Relaxed point defects in Hf2MoO6 (P-1)

Each is one defect in a periodic cell, named by the atoms that it adds and removes. Nearby atoms may have rearranged, and its site needn't be the most stable one. Unless it was free, the lattice is the bulk crystal's, which may come from another functional.

One O vacancy (Hf24Mo12O71, net moment 26 μB), relaxed in r2SCAN+U:
107
Lattice="5.0751 -6.006 -7.514 5.1148 6.1242 -7.51 13.2976 12.1323 0.0015" pbc="T T T"
O 21.79 11.448 -14.102
O 10.277 1.727 -13.553
O 13.446 5.284 -13.429
O 20.119 9.462 -13.444
Hf 8.48 -1.922 -12.447
Hf 8.463 2.125 -12.405
Hf 15.111 6.135 -12.439
Hf 18.449 10.204 -12.446
Hf 11.785 2.026 -12.203
O 15.091 8.107 -11.568
O 18.433 8.119 -11.596
O 8.49 0.043 -11.532
O 11.793 4.01 -11.548
O 15.115 4.055 -11.526
O 18.469 12.152 -11.5
O 13.459 6.166 -11
O 16.766 6.188 -11.003
O 20.132 10.236 -11.001
O 16.759 10.263 -11.05
O 20.129 14.277 -10.964
O 10.068 2.118 -10.922
Hf 10.095 0.052 -10.056
Hf 13.463 4.122 -10.062
Hf 13.472 8.157 -10.12
Hf 16.759 8.171 -10.137
Hf 16.795 12.188 -10.087
Hf 6.807 -0.006 -10.018
Hf 10.11 4.138 -10.044
O 18.385 8.93 -9.231
O 8.443 0.767 -9.052
O 11.77 0.812 -9.095
O 8.472 4.875 -9.103
O 11.805 4.864 -9.095
O 15.13 4.868 -9.08
O 11.837 8.944 -9.115
O 15.114 8.936 -9.128
O 18.48 12.899 -9.059
O 15.148 12.959 -9.077
O 10.119 -1.122 -8.368
O 6.82 2.93 -8.383
O 10.139 2.93 -8.371
O 13.459 2.938 -8.374
O 10.208 6.995 -8.408
O 13.492 6.981 -8.406
O 16.769 7.018 -8.398
O 13.489 11.035 -8.387
O 16.753 11.035 -8.423
O 16.835 15.054 -8.389
O 6.851 -1.297 -8.308
Mo 8.552 -2.081 -7.514
Mo 5.104 2.057 -7.503
Mo 8.405 2.072 -7.499
Mo 11.728 2.066 -7.497
Mo 11.747 6.137 -7.495
Mo 15.061 6.138 -7.499
Mo 8.414 6.233 -7.507
Mo 18.379 6.214 -7.531
Mo 11.819 10.145 -7.497
Mo 18.283 10.058 -7.512
Mo 15.062 10.163 -7.513
Mo 15.091 14.199 -7.5
O 6.693 1.186 -6.622
O 9.971 1.191 -6.621
O 10.069 5.325 -6.551
O 13.337 5.263 -6.617
O 6.67 5.39 -6.567
O 10.165 9.283 -6.618
O 13.35 9.295 -6.606
O 16.554 9.287 -6.611
O 13.357 13.333 -6.638
O 16.676 13.332 -6.624
O 8.338 3.354 -5.96
O 8.205 7.86 -6.036
O 5.045 -0.788 -5.862
O 5.059 3.327 -5.941
O 11.673 3.31 -5.937
O 11.701 7.359 -5.882
O 14.99 7.352 -5.892
O 11.696 11.412 -5.932
O 15.007 11.415 -5.927
Hf 10.015 4.115 -4.96
Hf 3.388 0.016 -4.934
Hf 6.686 -0.003 -4.944
Hf 6.707 4.085 -4.948
Hf 10.033 8.121 -4.901
Hf 13.356 8.105 -4.878
Hf 13.364 12.165 -4.928
O 6.707 1.99 -4.05
O 3.357 -2.059 -4.023
O 3.41 1.989 -4.048
O 6.707 6.069 -4.001
O 9.981 6.082 -4.016
O 13.348 10.083 -4.004
O 5.056 0.055 -3.472
O 5.07 4.126 -3.494
O 8.351 4.133 -3.509
O 11.694 8.158 -3.457
O 15.016 12.206 -3.496
O 8.413 8.126 -3.408
Hf 5.067 2.014 -2.62
Hf 11.706 10.128 -2.568
Hf 15.01 10.142 -2.559
Hf 15.006 14.176 -2.61
Hf 8.382 6.064 -2.542
O 3.439 2.766 -1.616
O 13.352 10.911 -1.548
O 1.636 0.979 -0.914
